Relaxed crystal structures

In4BiTe2 (I41/amd), relaxed in r2SCAN+rVV10:
{"group": "I4_1/amd", "origin": 2, "cell": {"a": 9.704, "c": 9.618}, "sites": [["In", "16h", 0, 0.0661, 0.1787], ["Bi", "4a", 0, 0.75, 0.125], ["Te", "8d", 0, 0, 0.5]]}

Bi3In3Se8 (R-3m), relaxed in r2SCAN+rVV10:
{"group": "R-3m", "cell": {"a": 8.531, "c": 19.951}, "sites": [["Bi", "9d", 0.5, 0, 0.5], ["In", "3a", 0, 0, 0], ["In", "6c", 0, 0, 0.3852], ["Se", "6c", 0, 0, 0.2491], ["Se", "18h", 0.1572, 0.8428, 0.0809]]}
